Relaxed structures: amorphous Hf31Zr24Mg23Al22 oxide

A learned potential made each cell by melting and quenching, and DFT then relaxed it at 0 K.

A cell of the glass, with its volume free (Al8Hf12Mg9O63Zr9), relaxed in r2SCAN+rVV10:
101
Lattice="10.6298 0 0 0 10.6298 0 0 0 10.6298" pbc="T T T"
Zr 10.145 2.254 0.084
O 1.47 1.7 0.542
O 8.631 3.417 0.609
O 2.735 7.32 0.571
O 5.974 4.734 0.691
O 6.111 7.624 0.777
Zr 5.12 0.939 0.918
O 3.014 4.544 0.948
O 0.333 7.13 1.236
O 8.532 6.181 1.401
Al 1.605 8.576 1.436
O 0.452 4.028 1.464
Mg 4.381 8.177 1.547
O 9.509 1.242 1.934
Hf 1.651 5.673 1.887
O 6.482 2.092 2.01
Hf 6.603 6.045 2.083
O 3.035 9.434 2.133
O 5.964 10.178 2.22
O 3.611 1.57 2.262
Mg 9.266 4.382 2.275
Zr 1.819 2.627 2.422
O 8.752 9.556 2.538
Hf 9.353 7.66 2.687
O 0.501 8.946 2.878
Zr 7.584 0.561 2.972
Al 10.31 10.598 2.958
O 7.515 4.486 3.129
O 4.991 6.975 3.085
O 1.27 0.8 3.233
Al 6.277 3.29 3.308
O 2.336 7.08 3.252
O 2.256 4.485 3.564
O 10.417 5.937 3.566
O 7.586 7.156 3.62
Hf 3.096 -0.001 3.763
O 0.264 2.959 3.913
O 4.903 4.25 3.874
Hf 3.712 5.902 4.413
O 6.833 2.128 4.55
Zr 6.051 8.267 4.524
O 9.522 0.386 4.565
Hf 1.067 7.898 4.722
O 4.664 9.727 4.688
O 7.125 10.048 4.712
O 9.673 8.096 4.933
O 3.825 1.474 4.97
Zr 0.46 4.629 5.11
Al 10.343 1.81 5.203
O 2.001 9.535 5.176
Mg 4.154 3.259 5.49
O 1.888 6.287 5.625
Mg 8.429 6.444 5.617
O 4.728 7.234 5.655
Zr 5.618 0.653 5.776
O 9.358 3.141 5.839
O 7.244 7.94 6.21
Hf 8.598 9.631 6.224
O 4.061 4.997 6.314
O 0.847 1.396 6.436
O 7.038 5.134 6.366
Hf 7.449 3.117 6.491
O 1.708 3.769 6.481
O 9.943 5.544 6.545
O 7.664 0.843 6.734
O 5.467 2.569 6.766
Mg 1.629 10.301 6.984
O 10.399 9.61 7.202
Hf 5.551 6.314 7.32
O 4.914 0.16 7.524
Al 2.694 4.923 7.486
Al 1.402 2.454 7.781
O 2.536 8.805 8.073
Al 10.307 4.912 8.175
Mg 4.317 1.838 8.34
O 8.115 9.416 8.296
O 7.7 2.834 8.508
O 3.092 3.426 8.488
O 1.307 5.523 8.463
O 2.131 0.97 8.568
O 3.68 6.069 8.588
O 5.665 7.967 8.587
Mg 4.289 9.403 8.587
Mg 7.707 0.845 8.717
O 0.081 3.218 8.776
O 5.896 4.956 8.789
O 0.079 7.549 9.087
O 8.939 5.401 9.206
Zr 2.044 7.31 9.206
Hf 9.998 9.421 9.19
O 9.524 0.738 9.623
Hf 7.462 4.242 9.864
Zr 4.265 4.379 10.027
Hf 6.936 8.774 9.961
O 4.98 2.478 10.113
O 6.543 0.062 10.166
Al 2.171 0.351 10.227
O 3.84 10.413 10.318
Mg 9.602 6.723 10.467
O 8.793 8.49 10.602
O 1.106 9.589 10.605

A cell of the glass, with its volume free (Al8Hf11Mg8O60Zr9), relaxed in r2SCAN+rVV10:
96
Lattice="10.556 0 0 0 10.556 0 0 0 10.556" pbc="T T T"
Hf 3.171 2.88 0.02
O 6.817 9.905 0.042
O 10.104 0.078 0.139
O 1.601 8.261 0.103
Al 9.714 4.538 0.245
O 4.025 9.571 0.258
O 1.586 1.669 0.595
O 9.147 2.767 0.607
O 3.423 6.439 0.589
O 6.221 4.201 0.92
O 4.392 1.511 1.041
O 8.562 8.511 1.017
O 0.67 4.33 1.248
Mg 1.505 6.15 1.18
O 6.665 7.085 1.32
Al 0.587 0.542 1.5
Hf 5.043 5.775 1.542
O 3.667 4.017 1.68
O 8.716 4.946 1.749
Hf 7.506 3.04 2.019
O -0.001 7.408 2.049
O 7.784 1.053 2.064
Mg 7.124 9.76 2.095
Hf 3.606 10.396 2.128
Hf 8.604 6.889 2.301
O 1.541 9.876 2.257
O 10.535 1.437 2.865
O 5.415 10.039 2.928
Hf 10.54 3.557 2.954
O 2.104 6.241 3.102
Zr 3.986 3.136 3.443
O 5.149 5.805 3.389
Hf 1.47 8.109 3.408
O 3.2 1.297 3.477
O 6.069 3.06 3.641
O 3.369 8.828 3.596
O 8.643 2.997 3.661
O 8.166 9.49 3.791
O 1.768 3.346 3.863
Hf 8.813 0.846 3.999
O 8.272 6.873 4.192
O 10.438 4.973 4.385
Al 4.821 9.351 4.461
Mg 1.686 1.39 4.834
Hf 1.855 5.215 4.855
O 0.471 7.991 5.039
O 3.78 4.361 5.06
O 5.906 8.169 5.139
Al 7.701 8.294 5.147
Mg 4.744 6.409 5.173
Al 6.914 3.016 5.274
O 10.271 1.14 5.405
O 7.454 1.306 5.375
Mg 8.998 5.612 5.568
O 2.831 6.929 5.63
O 4.417 10.513 5.675
O 8.001 4.047 6.173
O 1.579 10.05 6.207
O 2.841 2.094 6.346
O 8.686 9.237 6.446
Mg 6.01 0.717 6.489
O 5.597 2.73 6.534
O 7.752 6.945 6.638
O 1.834 4.549 6.792
Zr 1.618 7.997 6.806
O 4.995 5.589 6.994
Zr 10.198 0.103 7.104
Zr 3.865 3.66 7.104
O 10.264 6.453 7.104
Zr 3.219 0.327 7.354
Al 9.073 7.822 7.546
Mg 8.324 3.249 7.923
Zr 6.47 6.273 8.026
O 3.048 8.938 7.996
O 5.328 10.468 8.069
O 10.492 8.787 8.249
O 1.149 0.89 8.281
O 9.125 1.388 8.402
Zr 0.811 5.233 8.373
O 2.151 6.674 8.526
O 7.199 4.623 8.886
O 3.664 1.558 9.032
O 9.836 3.906 9.037
O 8.226 7.685 9.122
O 1.733 3.535 9.296
O 4.471 3.974 9.286
O 5.576 7.446 9.458
Hf 0.253 2.05 9.563
Zr 3.388 7.904 9.735
Al 6.102 3.652 9.812
Hf 5.237 0.471 9.924
O 6.666 2.005 9.887
O 10.378 6.167 10.188
Al 7.052 8.131 10.405
Zr 10.249 8.334 10.36
Mg 8.245 0.889 10.503

A cell of the glass, with its volume free (Al8Hf12Mg9O63Zr9), relaxed in r2SCAN+rVV10:
101
Lattice="10.7142 0 0 0 10.7142 0 0 0 10.7142" pbc="T T T"
O 6.74 0.642 0.015
O 5.915 9.052 0.023
Mg 10.078 9.247 0.322
Al 9.442 4.047 0.418
Hf 8.61 1.34 0.595
O 1.665 5.947 0.59
Hf 2.42 8.069 0.6
O 7.95 3.311 1.002
O 4.828 4.522 0.983
Hf 7.071 7.921 1.203
Hf 5.033 10.639 1.234
O 1.972 2.899 1.343
Mg 1.312 1.037 1.507
Mg 6.779 4.822 1.536
O 10.154 0.427 1.591
O 0.803 8.81 1.684
O 10.443 4.222 1.816
Al 1.443 4.626 1.808
Hf 3.902 2.939 1.874
O 8.626 8.824 2.047
O 3.145 0.325 2.322
O 5.435 1.588 2.322
O 5.981 6.718 2.427
O 3.041 7.709 2.423
O 7.89 0.864 2.484
Mg 4.15 6.139 2.509
O 2.953 4.662 2.731
O 5.844 9.417 2.665
O 8.196 5.634 3.098
O 0.827 5.961 3.233
O 6.124 4.054 3.319
Hf 9.264 10.299 3.269
Zr 1.216 7.859 3.427
Zr 7.078 2.328 3.664
Hf 9.88 4.785 3.765
O 3.609 2.552 3.931
Al 3.545 0.792 3.966
O 8.984 2.992 3.964
Hf 6.469 5.84 4.241
O 10.695 0.599 4.285
O 10.291 8.786 4.424
O 4.374 5.859 4.531
O 0.843 3.715 4.619
Hf 6.148 9.452 4.64
Hf 2.77 4.287 4.789
O 4.892 0.275 5.038
O 7.897 10.426 4.952
O 7.461 7.678 5.086
O 2.134 8.522 5.066
O 2.414 0.529 5.317
Mg 10.423 2.287 5.293
O 6.957 2.233 5.601
O 9.832 5.797 5.588
Zr 0.778 10.081 5.714
Mg 9.432 7.695 5.903
O 5.14 8.233 5.876
Mg 3.438 7.253 5.957
O 6.655 5.283 6.221
O 2.407 5.571 6.353
Mg 8.252 0.966 6.527
O 2.897 3.097 6.486
O 9.074 3.185 6.654
Hf 3.686 1.265 6.767
O 10.284 0.772 6.894
Hf 6.684 7.301 6.99
O 0.119 8.657 7.055
Zr 7.039 3.517 7.258
O 5.187 2.4 7.367
Zr 9.886 4.863 7.376
Al 2.214 4.328 7.641
O 8.555 7.072 7.758
O 2.915 8.247 7.901
O 0.654 3.473 8.009
O 2.136 0.974 8.065
Al 1.224 7.837 8.091
O 6.505 9.036 8.068
O 7.485 1.516 8.262
O 0.775 6.085 8.305
O 5.292 6.689 8.288
O 4.432 0.138 8.51
O 8.232 4.778 8.519
Zr 0.15 1.459 8.805
O 3.21 4.514 9.038
Zr 4.648 8.626 8.982
Zr 5.734 1.759 9.246
O 6.039 3.741 9.232
Mg 7.658 9.777 9.443
Al 8.277 6.446 9.51
Al 2.939 0.519 9.66
O 9.351 0.061 9.794
Zr 4.794 5.299 9.788
O 0.817 8.043 9.87
Al 0.547 6.256 10.041
O 9.914 2.621 10.231
O 1.302 0.642 10.31
O 8.479 8.113 10.277
O 9.686 5.63 10.361
O 4 7.156 10.431
O 3.426 9.71 10.577
O 4.101 1.562 10.699
O 6.943 6.142 10.706

A cell of the glass, with its volume free (Al8Hf11Mg8O60Zr9), relaxed in r2SCAN+rVV10:
96
Lattice="10.3494 0 0 0 10.3494 0 0 0 10.3494" pbc="T T T"
O 1.067 6.752 0.02
O 4.117 2.879 0.062
O 7.113 0.327 0.331
O 4.81 8.285 0.298
Zr 0.615 1.115 0.418
Hf 8.479 3.745 0.385
Mg 6.845 8.683 0.549
O 8.473 7.425 0.584
Al 10.159 7.954 0.607
Mg 3.563 9.981 0.602
Hf 5.234 4.569 0.763
O 2.39 1.105 1.213
Zr 1.085 4.862 1.202
O 0.065 2.93 1.294
O 7.067 5.172 1.299
O 4.912 0.968 1.509
O 9.497 5.157 1.72
O 2.756 8.295 1.685
O 4.275 6.072 1.842
Al 3.63 2.277 1.887
O 7.914 2.511 1.935
O 2.615 3.813 1.942
Al 4.585 7.794 2.009
O 10.182 0.412 2.124
Mg 6.76 0.926 2.236
O 6.428 7.655 2.326
O 10.194 8.089 2.389
O 5.024 3.498 2.457
Hf 8.122 6.426 2.523
O 1.607 5.936 2.838
O 7.927 9.805 2.949
Hf 9.553 2.103 3.107
O 4.615 9.056 3.29
Hf 1.737 7.901 3.369
Al 9.609 9.571 3.355
Zr 3.524 5.011 3.505
O 3.226 2.072 3.788
Mg 6.445 3.715 3.854
Zr 6.516 8.878 4.118
O 6.049 0.632 4.211
O 0.27 3.439 4.2
O 7.954 5.034 4.215
O 2.189 9.762 4.241
O 5.314 5.364 4.292
Hf 3.98 0.355 4.356
O 8.058 2.516 4.443
O 8.02 7.46 4.414
O 9.936 0.622 4.562
O 3.026 6.943 4.578
O 0.058 8.59 4.814
Mg 1.884 2.918 5.212
Hf 9.252 4.094 5.481
O 3.13 4.381 5.506
Al 0.925 10.139 5.489
Mg 6.563 6.112 5.586
O 5.752 2.844 5.698
O 5.426 7.873 5.697
Zr 7.118 1.404 5.961
O 7.484 9.558 5.969
O 9.763 5.944 6.213
Hf 9.009 7.88 6.218
O 4.373 0.104 6.32
O 1.565 1.328 6.276
Zr 3.804 6.66 6.424
Al 4.507 3.756 6.484
O 8.587 2.656 6.825
O 0.548 3.782 6.924
O 1.671 9.273 6.924
O 5.164 5.311 6.964
O 7.426 7.048 7.118
Zr 6.001 8.981 7.471
O 9.746 10.283 7.53
Hf 10.314 1.955 7.692
Hf 2.93 0.351 7.761
O 3.702 2.838 7.764
O 2.285 6.428 7.853
O 6.711 0.815 7.952
O 4.345 7.908 8.037
Zr 0.463 5.535 8.119
O 9.986 7.609 8.117
Al 0.6 9.113 8.401
O 1.523 1.341 8.891
Mg 8.167 6.891 8.986
O 7.26 8.698 8.969
Mg 8.353 0.068 9.116
O 4.382 0.216 9.125
Al 3.177 3.758 9.178
O 9.123 5.088 9.224
O 2.244 9.131 9.302
O 9.322 1.975 9.499
O 1.499 4.196 9.501
O 3.953 5.346 9.657
Hf 3.177 7.327 9.661
Zr 5.75 1.504 9.8
O 6.62 3.394 9.909
O 10.15 9.513 10.045

A cell of the glass, with its volume free (Al8Hf12Mg9O63Zr9), relaxed in r2SCAN+rVV10:
101
Lattice="10.6154 0 0 0 10.6154 0 0 0 10.6154" pbc="T T T"
O 2.09 3.41 0.098
O 2.641 8.641 0.146
Zr 6.86 9.041 0.128
Zr 8.795 5.593 0.369
Mg 5.967 3.658 0.451
Hf 0.633 2.114 0.609
Hf 3.921 6.836 0.569
Al 8.533 1.184 1.02
O 4.661 5.075 0.999
O 1.188 0.153 1.062
O 8.598 10.111 1.187
O 2.154 5.983 1.291
O 4.455 2.545 1.375
O 7.051 1.945 1.456
O 7.629 4.409 1.53
Zr 3.018 4.077 1.965
O 0.485 8.214 1.956
O 9.586 2.191 2.12
O 7.086 8.186 2.058
Hf 9.142 8.545 2.249
O 3.645 0.154 2.342
O 9.299 6.454 2.251
O 4.156 8.007 2.266
Hf 2.35 9.13 2.258
O 1.776 2.28 2.485
Hf 5.414 1.317 2.742
Al 7.959 3.093 2.671
O 0.888 4.508 2.783
Hf 0.747 6.489 3.091
O 6.354 10.302 3.312
O 6.288 6.099 3.55
Al 2.572 1.07 3.594
Zr 5.681 8.186 3.61
O 1.515 10.224 3.737
O 3.81 4.382 3.757
Mg 8.214 5.711 3.826
O 6.7 2.588 3.859
Hf 0.224 2.981 3.931
O 2.116 7.646 3.932
O 8.858 3.852 4.1
O 9.387 9.233 4.144
O 4.17 1.483 4.41
O 10.017 6.542 4.665
Mg 7.795 10.47 4.687
O 9.272 1.369 4.854
O 1.471 1.714 4.909
Hf 5.177 5.135 4.925
O 4.702 7.059 5.211
O 7.116 8.63 5.242
O 4.659 9.441 5.269
O 0.82 4.186 5.429
Zr 0.254 10.608 5.357
Mg 2.992 8.403 5.639
Al 4.96 0.503 5.655
Zr 7.797 2.72 5.787
O 7.645 6.116 5.782
Hf 8.94 7.832 5.841
O 6.683 0.862 6.02
O 6.04 3.719 6.23
Mg 10.21 5.292 6.441
O 1.939 9.956 6.427
O 3.517 5.016 6.565
Al 1.988 4.137 6.711
Zr 5.855 8.012 6.771
O 9.501 9.637 6.808
O 0.262 1.255 7.04
O 8.677 4.203 7.082
O 4.432 1.093 7.222
O 10.193 7.064 7.253
Mg 4.632 3.125 7.512
O 3.721 7.88 7.499
Hf 2.248 0.949 7.649
O 2.691 2.85 7.597
Al 7.428 5.59 7.559
O 5.666 6.037 7.644
O 8.16 1.787 7.838
Al 3.917 6.18 7.828
O 7.757 7.525 7.756
O 0.95 4.853 7.938
O 5.694 9.545 7.987
Zr 6.399 0.763 8.39
Hf 9.734 0.476 8.482
Mg 8.875 3.391 8.919
Hf 9.485 8.009 8.857
Mg 4.105 9.044 9.106
O 5.519 2.521 9.244
O 0.223 9.441 9.231
O 8.066 9.948 9.153
O 3.094 0.091 9.323
O 7.723 5.016 9.318
O 0.957 1.218 9.369
O 3.184 5.951 9.386
Zr 1.287 5.179 9.852
O 10.482 6.587 9.972
O 9.285 1.689 10.165
O 5.331 7.866 10.167
Al 1.612 10.027 10.16
O 5.748 0.097 10.371
Mg 4.219 1.387 10.422
O 10.167 4.06 10.481
O 8.347 7.609 10.538

A cell of the glass, with its volume free (Al8Hf11Mg8O60Zr9), relaxed in r2SCAN+rVV10:
96
Lattice="10.4515 0 0 0 10.4515 0 0 0 10.4515" pbc="T T T"
Hf 10.287 4.668 0.245
O 7.436 0.842 0.388
O 9.572 6.589 0.6
Hf 3.959 7.574 0.707
Al 7.045 4.648 1.092
O 2.155 7.102 1.131
O 8.66 4.004 1.245
Hf 5.94 10.26 1.329
O 1.821 1.801 1.539
O 3.159 4.438 1.545
O 5.96 3.246 1.581
O 6.962 6.284 1.71
O 9.75 0.728 1.946
O 4.049 0.79 1.933
O 0.717 4.452 2.035
O 4.601 8.859 2.318
O 4.341 6.406 2.362
O 7.256 8.811 2.374
Zr 8.867 7.341 2.451
Zr 3.358 2.791 2.619
Hf 2.12 5.908 2.728
Al 0.889 0.894 2.817
Mg 9.637 3.344 2.859
O 1.643 9.733 2.947
O 6.507 0.772 3.134
Al 6.421 2.537 3.124
O 0.283 6.812 3.121
Al 3.366 9.948 3.058
Zr 5.929 7.168 3.296
Mg 8.358 10.427 3.256
O 7.836 3.323 3.653
O 9.455 8.932 3.766
O 4.922 2.871 3.955
O 7.895 6.364 3.978
O 2.389 1.616 4.103
O 10.405 1.829 4.066
O 2.712 4.32 4.136
O 2.596 7.398 4.315
Hf 0.712 8.251 4.546
O 10.115 4.336 4.64
O 3.877 9.88 4.739
Mg 5.913 10.344 4.91
O 4.922 6.115 4.951
Hf 1.253 3.197 5.14
Hf 8.205 4.676 5.094
O 5.976 8.385 5.136
O 7.976 0.443 5.405
Hf 4.558 4.196 5.484
Mg 9.982 0.618 5.648
Hf 3.98 7.869 5.727
O 1.089 9.871 5.735
O 6.448 3.692 5.841
O 0.179 7.046 6.048
Zr 2.77 0.625 6.172
O 3.32 2.751 6.289
O 0.84 1.748 6.62
O 7.583 5.872 6.625
O 5.242 0.56 6.695
O 8.552 3.178 6.889
O 1.043 4.172 6.906
Mg 7.07 7.712 6.874
O 2.901 6.458 7.075
Zr 7.355 1.203 7.182
O 3.162 9.164 7.162
O 4.902 4.656 7.583
Zr 0.902 6.063 7.573
O 5.187 7.655 7.65
Zr 7.104 4.434 7.919
Mg 4.252 2.606 8.035
Hf 10.229 2.944 7.989
Al 4.3 6.202 8.115
O 6.917 9.797 8.108
O 9.115 1.065 8.231
O 3.137 0.879 8.275
O 6.263 2.474 8.305
Zr 4.789 9.787 8.436
O 9.589 4.908 8.621
O 8.045 7.452 8.669
Mg 1.739 9.208 8.7
O 0.584 7.686 8.796
O 1.574 4.935 9.54
Al 7.408 8.846 9.499
Al 9.53 7.579 9.618
O 6.712 4.491 9.848
O 4.086 6.003 9.83
O 1.031 0.173 9.876
O 3.608 2.903 9.895
O 10.282 2.676 9.981
O 3.298 9.208 9.974
O 4.997 0.693 10.062
Mg 6.14 2.405 10.244
Al 3.096 4.546 10.272
O 5.864 8.694 10.318
O 8.971 9.146 10.296
Zr 9.558 0.738 10.403
Hf 2.867 0.961 10.386
